Relaxed crystal structures

TmCuW2O8 (P2/c), relaxed in r2SCAN:
{"group": "P2/c", "cell": {"a": 4.977, "b": 5.855, "c": 10.823, "beta": 114.66}, "sites": [["Tm", "2e", 0, 0.1818, 0.25], ["Cu", "2f", 0.5, 0.7878, 0.25], ["W", "4g", 0.2358, 0.3228, 0.9858], ["O", "4g", 0.1558, 0.4107, 0.6131], ["O", "4g", 0.2166, 0.1327, 0.1121], ["O", "4g", 0.2712, 0.1308, 0.8635], ["O", "4g", 0.3433, 0.3881, 0.4039]]}
